Relaxed point defects in C3OF2 (P21/c)

Each is one defect in a periodic cell, named by the atoms that it adds and removes. Nearby atoms may have rearranged, and its site needn't be the most stable one. Unless it was free, the lattice is the bulk crystal's, which may come from another functional.

As in place of one F atom (AsC48F31O16), loosely relaxed in r2SCAN+rVV10:
96
Lattice="0 10.321 0 -3.8422 5.1605 -8.1026 -13.0792 0 0.1918" pbc="T T T"
C -5.005 5.978 -7.966
C -11.267 10.98 -7.959
C -4.889 11.242 -8.011
F -12.204 11.929 -7.821
F -5.845 12.15 -7.823
C -9.433 14.929 -7.773
F -6.035 6.786 -7.75
C -9.018 10.226 -7.466
C -10.006 11.197 -7.364
C -3.652 11.492 -7.252
C -15.718 5.384 -7.176
C -3.769 6.312 -7.23
C -10.569 6.63 -7.174
C -15.647 10.511 -7.216
C -9.435 5.744 -7.06
F -7.811 10.474 -6.928
O -9.703 12.408 -6.821
O -3.695 7.33 -6.553
O -10.617 7.737 -6.598
F -14.525 10.763 -6.556
F -14.626 5.679 -6.483
O -3.546 12.485 -6.543
F -8.478 6.066 -6.192
O -11.926 4.687 -5.566
O -5.308 9.962 -5.572
O -5.316 4.789 -5.487
F -7.411 13.412 -5.531
F -14.036 8.189 -5.364
F -7.477 8.359 -5.32
O -12.009 9.994 -5.321
F -14.098 13.411 -5.343
C -5.227 8.967 -4.862
C -11.859 3.707 -4.834
C -5.248 3.769 -4.808
C -6.352 13.131 -4.758
C -6.359 8.046 -4.68
C -11.875 8.944 -4.71
C -13.004 13.122 -4.651
C -12.947 7.933 -4.649
F -9.612 4.236 -4.264
F -2.985 9.513 -4.315
C -10.632 3.4 -4.08
F -3.062 4.339 -4.082
C -3.984 8.66 -4.129
F -9.664 9.537 -4.093
C -4.069 3.478 -3.975
C -10.641 8.648 -3.954
C -6.315 12.049 -3.969
C -12.835 6.845 -3.874
C -6.258 6.97 -3.886
F -7.308 11.177 -3.894
C -12.934 12.075 -3.817
F -13.808 5.944 -3.748
F -7.26 6.124 -3.681
F -13.956 11.251 -3.615
C -10.557 2.343 -3.261
C -3.881 7.582 -3.341
C -4.017 2.395 -3.184
C -10.527 7.56 -3.177
C -5.117 11.735 -3.152
C -11.62 6.578 -3.084
C -5.021 6.674 -3.144
C -11.706 11.763 -3.063
F -2.765 7.283 -2.678
F -9.455 2.048 -2.587
F -9.432 7.286 -2.474
O -5.02 10.678 -2.545
F -2.955 2.103 -2.445
O -11.521 5.562 -2.405
O -4.958 5.724 -2.371
O -11.639 10.789 -2.325
F -8.804 9.842 -1.484
O -6.818 2.613 -1.41
O -13.235 8.167 -1.356
O -13.347 3.008 -1.321
F -2.341 4.754 -1.338
F -2.366 9.732 -1.296
F -8.844 4.52 -1.192
O -6.324 8.251 -1.146
C -6.657 3.682 -0.753
C -1.211 5.007 -0.689
C -1.239 10.066 -0.662
C -7.781 10.189 -0.692
C -13.21 4.017 -0.641
C -7.671 4.682 -0.576
C -13.17 9.164 -0.647
C -6.64 9.426 -0.565
F -4.474 2.981 -0.187
F -11.01 3.366 -0.072
C -5.419 3.912 -0.061
F -10.925 8.654 -0.081
C -7.807 1.044 0.041
As -4.786 8.056 0.004
F -8.91 1.774 0.082
C -11.962 4.272 0.103
C -11.945 9.482 0.111

As in place of one F atom (AsC48F31O16, charge +2), loosely relaxed in r2SCAN+rVV10:
96
Lattice="0 10.321 0 -3.8422 5.1605 -8.1026 -13.0792 0 0.1918" pbc="T T T"
C -4.85 11.196 -7.96
As -8.387 13.196 -8.003
C -5.066 5.977 -7.902
C -11.348 11.031 -7.942
F -12.183 12.04 -7.757
F -5.822 12.08 -7.709
F -6.119 6.743 -7.636
C -9.312 14.848 -7.618
C -9.052 10.116 -7.477
C -10.036 11.153 -7.38
C -15.574 10.509 -7.281
C -3.587 11.471 -7.256
C -15.737 5.458 -7.212
C -3.809 6.351 -7.216
C -10.632 6.489 -7.062
F -7.879 10.356 -6.908
O -9.683 12.306 -6.886
C -9.458 5.595 -6.828
F -14.42 10.782 -6.686
F -14.628 5.789 -6.564
O -10.693 7.594 -6.552
O -3.737 7.369 -6.538
O -3.471 12.459 -6.541
F -8.63 5.969 -5.896
O -11.841 4.763 -5.569
F -7.426 13.362 -5.583
O -5.336 4.749 -5.481
O -5.329 9.893 -5.549
F -7.442 8.215 -5.377
F -13.971 8.368 -5.415
O -11.844 10.062 -5.434
F -14.054 13.555 -5.427
C -5.217 8.884 -4.868
C -5.245 3.703 -4.848
C -11.83 3.786 -4.817
C -6.347 13.056 -4.825
C -6.336 7.933 -4.704
C -12.918 8.101 -4.655
C -11.8 9.058 -4.727
C -13.003 13.231 -4.691
F -2.997 9.473 -4.276
F -9.587 4.249 -4.164
F -3.081 4.271 -4.072
C -3.978 8.605 -4.109
F -9.586 9.595 -4.086
C -10.641 3.442 -4.026
C -4.068 3.392 -4.012
F -7.34 11.127 -3.955
C -6.325 11.969 -4.045
C -6.243 6.889 -3.867
C -12.847 7.007 -3.878
C -10.598 8.744 -3.933
C -12.982 12.153 -3.887
F -13.835 6.127 -3.793
F -14.014 11.333 -3.769
F -7.247 6.045 -3.634
C -3.889 7.55 -3.282
C -4.025 2.296 -3.231
C -10.614 2.364 -3.23
C -10.525 7.656 -3.151
C -5.149 11.672 -3.186
C -11.644 6.695 -3.08
C -5.033 6.658 -3.068
C -11.787 11.796 -3.098
F -9.537 2.025 -2.539
F -2.991 2.012 -2.453
F -2.806 7.298 -2.549
O -5.137 10.677 -2.469
O -11.556 5.656 -2.438
F -9.44 7.345 -2.449
O -11.74 10.788 -2.409
O -5.015 5.794 -2.188
F -8.5 9.757 -1.665
O -6.954 2.823 -1.624
O -13.337 2.988 -1.329
F -8.889 4.704 -1.318
O -13.28 8.186 -1.328
F -2.353 4.705 -1.236
O -6.1 8.3 -1.117
F -2.465 9.666 -1.13
C -6.752 3.764 -0.874
C -7.64 10.138 -0.745
C -13.183 3.994 -0.648
C -7.773 4.82 -0.649
C -1.193 4.969 -0.643
C -13.212 9.185 -0.624
C -1.301 10.051 -0.577
C -6.444 9.401 -0.521
F -4.605 2.902 -0.313
F -10.949 3.37 -0.163
F -10.914 8.778 -0.178
C -5.47 3.877 -0.135
F -8.889 1.641 0.023
C -11.91 4.264 0.05
C -7.822 0.886 0.072
C -11.961 9.557 0.07

As in place of one F atom (AsC48F31O16, charge +1, atomic moments summing to 0.7 μB), loosely relaxed in r2SCAN+rVV10:
96
Lattice="0 10.321 0 -3.8422 5.1605 -8.1026 -13.0792 0 0.1918" pbc="T T T"
C -11.277 11.033 -7.959
As -8.508 13.192 -8.018
C -5.042 5.958 -7.915
C -4.864 11.2 -7.947
F -12.161 12.02 -7.807
F -6.086 6.738 -7.655
F -5.822 12.095 -7.691
C -9.372 14.884 -7.683
C -9.027 10.172 -7.444
C -15.586 10.49 -7.294
C -10.004 11.182 -7.35
C -3.59 11.458 -7.256
C -15.718 5.426 -7.225
C -3.784 6.328 -7.233
C -10.601 6.574 -7.145
C -9.444 5.684 -6.956
F -7.84 10.398 -6.876
O -9.664 12.364 -6.814
F -14.425 10.755 -6.709
F -14.605 5.754 -6.581
O -3.706 7.349 -6.562
O -10.66 7.681 -6.608
O -3.458 12.441 -6.537
F -8.559 6.049 -6.054
O -11.854 4.771 -5.572
F -7.33 13.474 -5.575
O -5.294 9.894 -5.526
O -5.18 4.768 -5.424
F -14.021 8.296 -5.406
O -11.946 10.053 -5.382
F -14.046 13.525 -5.447
F -7.451 8.278 -5.307
C -5.152 3.719 -4.79
C -11.826 3.783 -4.843
C -5.206 8.892 -4.83
C -6.289 13.115 -4.799
C -12.951 8.035 -4.666
C -6.338 7.961 -4.661
C -11.86 9.024 -4.724
C -12.988 13.214 -4.712
F -9.577 4.251 -4.224
F -2.982 9.459 -4.229
C -10.625 3.442 -4.065
C -3.97 8.591 -4.076
F -9.646 9.589 -4.099
F -2.974 4.197 -3.981
C -10.639 8.716 -3.954
F -7.351 11.194 -3.988
C -6.314 12.014 -4.038
C -4.002 3.36 -3.939
C -12.857 6.94 -3.897
C -6.243 6.884 -3.867
C -12.963 12.151 -3.893
F -13.833 6.042 -3.802
F -13.998 11.335 -3.751
F -7.248 6.036 -3.666
C -10.591 2.369 -3.262
C -3.876 7.511 -3.286
C -4.014 2.258 -3.171
C -10.541 7.62 -3.187
C -5.161 11.659 -3.172
C -11.647 6.648 -3.105
C -5.016 6.6 -3.107
C -11.763 11.807 -3.107
F -9.507 2.038 -2.577
F -2.781 7.226 -2.585
F -9.445 7.32 -2.496
O -5.166 10.627 -2.513
F -2.999 1.92 -2.387
O -11.551 5.618 -2.448
O -11.72 10.815 -2.393
O -4.968 5.664 -2.313
F -8.649 9.777 -1.586
O -6.863 2.754 -1.544
O -13.384 2.995 -1.338
F -8.836 4.652 -1.284
O -13.273 8.162 -1.334
F -2.386 4.711 -1.206
F -2.438 9.663 -1.167
O -6.217 8.263 -1.105
C -6.685 3.748 -0.825
C -7.712 10.158 -0.731
C -13.219 3.994 -0.649
C -7.694 4.782 -0.631
C -1.22 4.972 -0.625
C -13.201 9.163 -0.633
C -1.284 10.037 -0.596
C -6.54 9.403 -0.535
F -4.541 2.936 -0.226
F -10.983 3.358 -0.202
F -10.916 8.722 -0.169
C -5.437 3.9 -0.08
C -7.815 0.969 0.028
F -8.888 1.726 0.002
C -11.936 4.253 0.03
C -11.952 9.519 0.069

As in place of one F atom (AsC48F31O16, charge -1, atomic moments summing to 0.6 μB), loosely relaxed in r2SCAN+rVV10:
96
Lattice="0 10.321 0 -3.8422 5.1605 -8.1026 -13.0792 0 0.1918" pbc="T T T"
C -4.994 11.122 -8.067
C -11.457 11.14 -7.975
C -4.716 5.984 -7.907
F -12.491 6.843 -7.871
F -6.027 11.949 -7.932
F -12.455 12.011 -7.862
F -5.701 6.862 -7.701
C -9.132 5.389 -7.359
C -9.152 10.475 -7.254
C -3.801 11.462 -7.28
C -3.48 6.212 -7.178
C -10.273 6.3 -7.214
C -15.742 10.543 -7.194
C -10.248 11.455 -7.198
C -15.459 5.229 -7.108
F -8.044 5.673 -6.652
O -10.138 12.505 -6.576
O -3.786 12.467 -6.574
F -14.645 10.833 -6.495
F -8.068 10.768 -6.545
O -3.349 7.198 -6.437
O -10.255 7.254 -6.441
O -12.848 4.402 -6.051
As -14.241 5.609 -5.746
O -5.414 9.859 -5.583
O -5.339 4.79 -5.501
F -7.498 8.125 -5.547
F -7.497 13.453 -5.472
O -11.822 10.042 -5.372
C -12.514 3.579 -5.028
F -14.673 12.978 -5.041
F -10.341 4.5 -4.884
C -5.338 8.86 -4.873
C -5.306 3.777 -4.807
C -6.428 7.882 -4.798
F -13.984 8.501 -4.829
C -6.423 13.149 -4.751
C -11.692 9.094 -4.594
C -13.414 12.926 -4.573
C -11.214 3.551 -4.489
C -12.804 8.202 -4.276
F -9.404 9.594 -4.257
F -3.17 9.498 -4.164
C -4.14 3.476 -3.965
F -3.163 4.381 -4.007
C -6.344 6.813 -3.992
C -4.148 8.606 -4.048
C -6.36 12.052 -3.981
F -7.318 5.915 -3.882
C -10.413 8.787 -3.947
F -7.366 11.194 -3.861
C -13.024 11.926 -3.73
C -10.806 2.56 -3.631
C -12.643 7.15 -3.454
F -13.896 10.984 -3.357
C -4.055 2.361 -3.226
F -9.549 2.548 -3.173
C -5.162 6.567 -3.151
C -4.067 7.54 -3.238
C -10.246 7.707 -3.161
C -5.164 11.724 -3.192
C -11.687 11.82 -3.206
F -13.647 6.337 -3.114
C -11.339 6.785 -2.888
F -9.063 7.403 -2.626
F -2.992 2.063 -2.489
F -2.998 7.3 -2.485
O -5.103 10.691 -2.529
O -11.34 10.869 -2.462
O -5.095 5.581 -2.424
O -11.203 5.752 -2.235
F -2.289 4.565 -1.452
O -6.644 8.133 -1.5
O -6.655 2.922 -1.423
F -8.76 4.613 -1.393
F -8.776 9.841 -1.449
O -13.211 2.9 -1.296
F -2.133 9.87 -1.285
O -13.218 8.057 -1.226
C -6.571 9.157 -0.831
C -6.584 3.938 -0.733
C -7.691 4.895 -0.659
C -1.201 4.872 -0.745
C -7.686 10.107 -0.74
C -13.156 3.941 -0.642
C -13.015 9.092 -0.576
C -1.001 10.088 -0.626
F -4.349 8.632 -0.212
F -4.386 3.36 -0.067
C -5.363 9.477 -0.057
F -10.92 3.465 0.006
F -10.838 8.405 -0.04
C -7.617 0.847 0.075
C -5.388 4.228 0.068
C -11.956 4.293 0.127
C -11.785 9.338 0.136

Ga in place of one C atom (C47F32GaO16, charge -1), loosely relaxed in r2SCAN+rVV10:
96
Lattice="0 10.321 0 -3.8422 5.1605 -8.1026 -13.0792 0 0.1918" pbc="T T T"
C -11.615 6.043 -7.872
C -11.465 11.205 -7.943
F -12.45 12.08 -7.787
F -12.631 6.876 -7.69
C -3.8 11.577 -7.628
C -16.163 13.869 -7.59
C -15.818 10.658 -7.45
C -9.249 5.467 -7.263
C -4.097 6.588 -7.314
C -9.14 10.512 -7.297
C -10.243 11.473 -7.168
C -10.386 6.388 -7.141
O -3.673 12.785 -7.009
O -4.207 7.7 -6.793
F -14.683 10.948 -6.8
F -8.165 5.786 -6.563
F -8.042 10.787 -6.607
Ga -15.953 5.179 -6.484
O -10.314 7.411 -6.469
O -10.149 12.466 -6.454
F -14.379 5.607 -5.822
F -6.883 3.708 -5.581
F -13.646 13.318 -5.623
O -5.576 9.982 -5.525
O -11.527 4.694 -5.38
O -4.393 4.812 -5.421
O -11.971 9.918 -5.446
F -7.676 8.254 -5.331
F -14.054 8.228 -5.135
C -5.452 8.964 -4.855
C -5.954 3.136 -4.808
C -4.648 3.734 -4.787
C -11.556 3.674 -4.702
C -6.536 7.983 -4.699
C -11.834 8.939 -4.72
C -12.701 13.078 -4.719
C -12.904 7.947 -4.533
F -3.207 9.52 -4.333
C -4.195 8.647 -4.154
F -9.656 9.679 -4.134
F -7.447 11.813 -4.065
C -6.23 12.348 -4.077
C -3.639 3.105 -3.998
F -2.429 3.677 -4.026
C -6.381 6.872 -3.961
C -10.585 8.738 -3.962
F -9.347 4.08 -3.938
C -10.434 3.323 -3.815
F -7.352 5.969 -3.813
F -13.838 11.25 -3.81
C -12.79 12.065 -3.846
C -12.725 6.887 -3.73
F -13.675 6.018 -3.423
C -4.045 7.542 -3.404
C -5.213 11.691 -3.26
C -3.893 12.308 -3.288
C -5.137 6.582 -3.237
C -10.395 7.666 -3.186
C -11.448 6.65 -3.036
C -10.515 2.304 -2.949
C -11.7 11.752 -2.901
F -2.899 7.248 -2.792
O -5.439 10.662 -2.608
F -2.938 11.728 -2.585
O -5.025 5.569 -2.546
F -9.259 7.433 -2.538
O -11.274 5.642 -2.365
O -11.738 10.756 -2.188
F -9.514 1.983 -2.139
O -13.389 8.179 -1.54
O -13.378 2.883 -1.403
O -6.737 2.984 -1.44
F -2.468 4.577 -1.391
O -6.749 8.192 -1.379
F -2.397 9.656 -1.378
F -8.837 4.694 -1.308
F -8.957 9.77 -1.19
C -6.636 3.993 -0.752
C -1.314 4.87 -0.783
C -13.298 3.942 -0.732
C -6.698 9.203 -0.69
C -1.309 9.99 -0.673
C -7.731 4.965 -0.628
C -13.335 8.966 -0.605
C -7.848 10.111 -0.543
C -1.312 0.889 -0.06
F -2.432 1.619 -0.133
F -4.447 3.369 -0.101
C -1.182 6.051 -0.106
F -11.158 8.237 -0.073
F -4.469 8.682 -0.068
F -11.084 3.444 -0.045
C -12.106 4.308 -0.011
C -5.415 4.267 0.027
F -2.211 6.91 -0.009
C -5.477 9.537 0.066

Ga in place of one C atom (C47F32GaO16, charge +1), loosely relaxed in r2SCAN+rVV10:
96
Lattice="0 10.321 0 -3.8422 5.1605 -8.1026 -13.0792 0 0.1918" pbc="T T T"
C -11.645 5.898 -7.886
C -11.417 11.201 -7.921
F -6.029 12.086 -7.854
F -12.69 6.689 -7.675
F -12.364 12.116 -7.749
C -3.746 11.574 -7.596
C -15.735 10.692 -7.514
C -16.133 13.901 -7.485
C -9.237 5.407 -7.35
C -3.878 6.651 -7.281
C -9.107 10.418 -7.317
C -10.404 6.291 -7.19
C -10.176 11.419 -7.156
O -3.61 12.739 -6.953
O -3.748 7.821 -6.921
F -14.583 10.989 -6.927
F -8.122 5.78 -6.729
F -7.991 10.646 -6.638
O -10.343 7.32 -6.53
O -10.032 12.402 -6.439
Ga -15.944 5.138 -6.261
F -7.453 8.185 -5.572
F -13.768 13.308 -5.562
F -7.105 13.856 -5.648
O -4.656 4.696 -5.54
F -14.496 5.63 -5.452
O -11.999 9.843 -5.45
O -5.436 10.007 -5.518
O -11.619 4.655 -5.375
F -14.139 8.274 -4.925
C -4.904 3.721 -4.785
C -6.387 7.956 -4.82
C -5.332 8.988 -4.846
C -6.197 13.386 -4.805
C -11.618 3.616 -4.731
C -11.85 8.873 -4.718
C -12.773 13.021 -4.727
C -12.961 7.951 -4.407
F -9.591 9.494 -4.325
C -6.265 6.856 -4.06
C -10.553 8.613 -4.062
F -3.197 9.681 -4.081
F -2.693 3.865 -4.01
F -9.404 4.022 -3.971
F -7.189 5.904 -4.013
C -4.138 8.745 -4.014
F -7.554 11.65 -4.026
C -6.415 12.306 -4.027
C -10.476 3.246 -3.869
C -3.86 3.222 -3.924
C -12.838 11.986 -3.878
F -13.914 11.208 -3.786
C -12.776 6.912 -3.578
C -10.358 7.544 -3.278
F -13.746 6.113 -3.15
C -5.076 6.619 -3.223
C -4.024 7.653 -3.241
C -5.348 11.756 -3.156
C -4.058 2.158 -3.14
C -10.539 2.206 -3.023
C -11.458 6.611 -2.999
C -11.729 11.662 -2.958
F -9.187 7.264 -2.722
O -4.945 5.581 -2.586
F -2.961 7.412 -2.489
O -5.49 10.714 -2.541
F -3.109 1.673 -2.381
O -11.297 5.621 -2.29
F -9.542 1.891 -2.205
O -11.794 10.705 -2.194
O -13.417 3.078 -1.561
O -6.793 3.009 -1.519
O -6.704 8.112 -1.468
F -2.287 9.895 -1.369
F -2.53 4.653 -1.292
F -8.834 4.767 -1.323
O -13.475 8.159 -1.348
F -8.962 9.611 -1.214
C -13.324 4.043 -0.815
C -6.66 3.984 -0.785
C -1.375 4.946 -0.73
C -6.682 9.101 -0.745
C -7.726 4.983 -0.629
C -7.857 9.973 -0.571
C -1.211 10.144 -0.636
C -13.335 9.009 -0.489
F -11.045 3.561 -0.317
F -4.483 3.268 -0.186
F -4.415 8.664 -0.201
F -2.179 1.867 -0.105
C -12.039 4.39 -0.147
C -1.134 1.042 -0.026
C -5.423 4.194 -0.015
C -1.203 6.065 0.011
F -11.138 8.344 -0.002
C -5.458 9.469 -0.01

Ga in place of one C atom (C47F32GaO16, atomic moments summing to 0.6 μB), loosely relaxed in r2SCAN+rVV10:
96
Lattice="0 10.321 0 -3.8422 5.1605 -8.1026 -13.0792 0 0.1918" pbc="T T T"
C -11.549 6.004 -7.956
C -4.97 6.068 -7.969
C -9.297 9.497 -8.006
C -4.927 11.101 -7.99
F -12.55 6.858 -7.79
F -5.966 6.93 -7.796
F -5.963 11.913 -7.807
C -9.212 5.34 -7.305
C -10.335 6.289 -7.168
C -3.761 6.323 -7.155
C -15.624 10.567 -7.18
C -9.272 10.59 -7.229
C -10.395 11.537 -7.205
C -3.708 11.463 -7.245
C -15.729 5.371 -7.12
F -8.121 5.592 -6.596
O -3.666 12.487 -6.57
O -10.259 7.282 -6.458
F -14.521 10.932 -6.548
F -8.241 10.91 -6.46
O -10.352 12.565 -6.537
F -14.642 5.613 -6.399
O -3.691 7.289 -6.404
O -5.907 9.792 -5.83
O -5.339 4.756 -5.547
O -11.887 9.926 -5.512
O -11.924 4.775 -5.445
F -13.993 8.222 -5.439
F -7.763 7.864 -5.311
F -13.991 13.35 -5.275
F -7.525 13.47 -5.322
C -5.645 8.906 -5.027
C -5.274 3.757 -4.838
C -6.547 7.804 -4.754
C -11.814 8.931 -4.801
C -11.8 3.783 -4.737
C -12.928 7.974 -4.691
C -6.408 13.162 -4.679
C -12.878 13.119 -4.588
F -2.723 9.973 -4.537
F -3.038 4.272 -4.223
F -9.599 4.444 -4.169
F -9.609 9.514 -4.161
C -4.041 3.418 -4.1
C -10.557 3.542 -3.979
C -10.609 8.653 -4.001
C -6.291 6.772 -3.904
C -12.864 6.929 -3.853
C -6.294 12.042 -3.94
Ga -4.04 9.023 -3.842
F -7.296 11.184 -3.779
C -12.732 12.062 -3.776
F -7.282 5.896 -3.738
F -13.874 6.08 -3.686
F -13.684 11.162 -3.587
C -3.926 2.274 -3.394
C -5.026 11.665 -3.34
C -10.409 2.476 -3.178
C -10.527 7.585 -3.196
C -5.096 6.394 -3.097
C -11.654 6.645 -3.062
C -3.992 7.301 -2.955
C -11.493 11.816 -3.017
O -4.907 10.513 -2.824
F -2.811 1.953 -2.746
F -9.289 2.227 -2.511
O -5.113 5.279 -2.537
F -9.435 7.297 -2.5
O -11.58 5.649 -2.352
O -11.378 10.825 -2.307
F -2.975 6.818 -2.25
F -8.789 4.676 -1.486
O -6.73 8.184 -1.541
O -6.681 2.96 -1.372
O -13.285 8.233 -1.363
F -8.864 9.846 -1.402
F -2.325 9.904 -1.384
O -13.114 2.921 -1.257
F -2.233 4.462 -1.306
C -6.665 9.168 -0.812
C -6.628 4.006 -0.736
C -1.139 4.844 -0.658
C -7.745 4.97 -0.722
C -7.784 10.11 -0.678
C -1.22 10.174 -0.688
C -13.061 3.947 -0.586
C -13.19 9.221 -0.645
F -4.457 8.573 -0.168
F -10.813 3.484 -0.006
F -4.442 3.48 0.025
F -10.974 8.631 -0.039
C -5.456 9.442 -0.018
C -7.715 6.064 0.053
F -8.72 6.93 0.123
C -11.971 9.49 0.14
C -11.845 4.306 0.159

N in place of one F atom (C48F31NO16, charge -2), loosely relaxed in r2SCAN+rVV10:
96
Lattice="0 10.321 0 -3.8422 5.1605 -8.1026 -13.0792 0 0.1918" pbc="T T T"
C -4.919 11.209 -8.045
C -4.84 6.059 -7.926
C -15.794 9.431 -7.899
C -11.521 11.148 -7.945
F -5.905 12.091 -7.938
F -14.659 13.805 -7.915
C -11.236 5.856 -7.79
F -5.841 6.928 -7.832
F -12.545 11.992 -7.804
C -15.671 14.661 -7.797
C -8.959 15.223 -7.756
F -7.684 5.031 -7.368
F -12.078 6.772 -7.314
C -9.172 10.562 -7.34
C -9.863 5.877 -7.231
C -10.294 11.5 -7.221
C -3.721 11.496 -7.239
C -3.667 6.35 -7.089
C -15.709 10.516 -7.118
C -15.617 5.413 -6.993
F -8.048 10.91 -6.718
O -10.221 12.54 -6.566
O -3.627 12.524 -6.578
O -9.566 6.773 -6.424
O -3.615 7.363 -6.401
F -14.624 10.787 -6.396
F -14.534 5.711 -6.279
F -7.185 8.413 -5.799
O -5.313 5.015 -5.455
O -5.132 10.154 -5.501
O -11.994 4.707 -5.381
O -11.754 9.808 -5.397
F -7.559 13.703 -5.444
F -14.049 8.374 -5.183
F -14.104 13.323 -5.213
C -5.321 3.946 -4.816
C -6.303 8.207 -4.826
C -6.452 13.363 -4.775
C -11.887 3.691 -4.696
C -11.755 8.788 -4.702
C -5.233 9.184 -4.716
C -12.976 13.041 -4.565
C -12.956 7.966 -4.54
F -7.406 6.257 -4.182
F -9.688 4.299 -4.053
F -3.113 4.36 -4.063
F -9.472 9.126 -4.119
F -7.459 11.365 -4.067
C -6.402 12.188 -4.108
C -4.164 3.529 -4.043
C -6.396 7.114 -4.038
C -10.557 8.366 -3.971
C -10.666 3.406 -3.934
C -12.948 6.857 -3.782
C -12.848 11.933 -3.816
F -3.172 9.636 -3.729
F -13.837 11.054 -3.664
F -14.027 6.102 -3.604
C -4.341 9.016 -3.622
C -4.109 2.351 -3.383
C -5.242 11.779 -3.359
C -10.543 2.311 -3.165
C -10.567 7.27 -3.194
C -11.751 6.429 -3.06
C -11.622 11.649 -3.064
C -5.462 6.844 -2.958
F -3.025 2.003 -2.677
F -3.195 7.249 -2.667
O -5.262 10.722 -2.673
C -4.431 7.94 -2.569
F -9.44 2.071 -2.457
F -9.5 6.879 -2.505
O -11.742 5.396 -2.383
O -11.519 10.628 -2.382
O -5.467 5.785 -2.344
O -7.25 8.242 -1.862
F -2.25 4.687 -1.44
F -2.059 9.917 -1.442
O -6.736 2.89 -1.336
O -13.221 2.967 -1.283
N -4.456 8.463 -1.261
F -8.887 4.537 -1.222
O -13.045 8.207 -1.246
C -6.845 9.138 -1.129
F -9.016 10.103 -1.107
C -6.648 3.93 -0.687
C -1.164 4.958 -0.72
C -5.398 9.179 -0.705
C -1.026 10.164 -0.65
C -13.149 3.988 -0.602
C -7.771 4.869 -0.576
C -7.77 10.136 -0.622
C -13.001 9.206 -0.533
F -4.388 3.459 -0.156
C -5.418 4.279 0.03
F -10.96 3.384 0.096

N in place of one F atom (C48F31NO16, atomic moments summing to 1.3 μB), loosely relaxed in r2SCAN+rVV10:
96
Lattice="0 10.321 0 -3.8422 5.1605 -8.1026 -13.0792 0 0.1918" pbc="T T T"
C -4.83 6.108 -7.966
C -4.946 11.231 -8.026
C -11.272 5.821 -7.879
F -5.837 6.966 -7.857
C -15.78 9.491 -7.883
C -11.53 11.143 -7.91
F -5.948 12.094 -7.902
F -14.672 13.812 -7.916
F -12.519 12.02 -7.771
C -15.669 14.684 -7.812
C -8.968 15.207 -7.771
F -12.14 6.717 -7.435
F -7.738 5.031 -7.329
C -9.928 5.883 -7.279
C -9.189 10.485 -7.25
C -10.298 11.45 -7.158
C -3.749 11.535 -7.221
C -3.662 6.386 -7.112
C -15.712 10.577 -7.101
C -15.614 5.44 -7.014
F -8.077 10.802 -6.598
O -9.633 6.75 -6.461
O -10.191 12.499 -6.532
O -3.683 12.551 -6.541
O -3.627 7.371 -6.385
F -14.644 10.863 -6.365
F -14.547 5.724 -6.276
F -7.183 8.274 -5.771
O -5.424 4.873 -5.605
O -11.949 4.684 -5.454
O -5.156 10.045 -5.479
F -7.551 13.483 -5.55
O -11.857 9.84 -5.437
F -14.109 8.373 -5.18
F -14.093 13.364 -5.209
C -5.358 3.866 -4.911
C -6.29 8.078 -4.815
C -6.47 13.226 -4.826
C -11.854 3.7 -4.731
C -11.821 8.834 -4.734
C -5.228 9.074 -4.715
C -12.972 13.077 -4.56
C -13.011 7.984 -4.547
F -3.172 4.466 -4.214
F -9.532 9.224 -4.213
C -4.158 3.585 -4.101
F -9.636 4.311 -4.14
F -7.36 6.126 -4.121
C -10.62 3.435 -3.967
C -6.369 7.003 -4.005
C -10.595 8.444 -4.018
C -6.386 12.152 -4.031
F -7.374 11.268 -3.905
C -12.973 6.892 -3.769
C -12.853 12.003 -3.767
C -4.275 8.853 -3.664
F -3.148 9.535 -3.748
F -14.018 6.102 -3.566
F -13.843 11.138 -3.576
C -4.073 2.497 -3.323
C -10.514 2.375 -3.154
C -10.568 7.372 -3.216
C -5.194 11.884 -3.226
C -11.747 6.507 -3.054
C -11.612 11.724 -3.022
C -5.415 6.744 -2.925
F -2.995 2.203 -2.605
F -3.144 7.154 -2.573
F -9.415 2.124 -2.453
F -9.493 6.999 -2.542
C -4.368 7.843 -2.547
O -5.143 10.894 -2.497
O -11.697 5.493 -2.37
O -5.385 5.671 -2.35
O -11.498 10.714 -2.339
O -7.203 8.153 -1.894
F -2.075 9.954 -1.454
O -6.759 2.919 -1.369
F -2.252 4.686 -1.422
O -13.189 3.016 -1.276
F -8.879 4.601 -1.272
N -4.419 8.453 -1.256
O -13.067 8.231 -1.241
C -6.823 9.071 -1.179
F -8.991 10.01 -1.216
C -6.672 3.931 -0.685
C -1.173 4.983 -0.705
C -5.391 9.122 -0.719
C -7.768 10.074 -0.708
C -1.031 10.208 -0.681
C -13.133 4.031 -0.591
C -7.786 4.89 -0.577
C -13.006 9.24 -0.548
F -4.428 3.408 -0.137
F -10.939 3.456 0.112
C -5.443 4.238 0.071
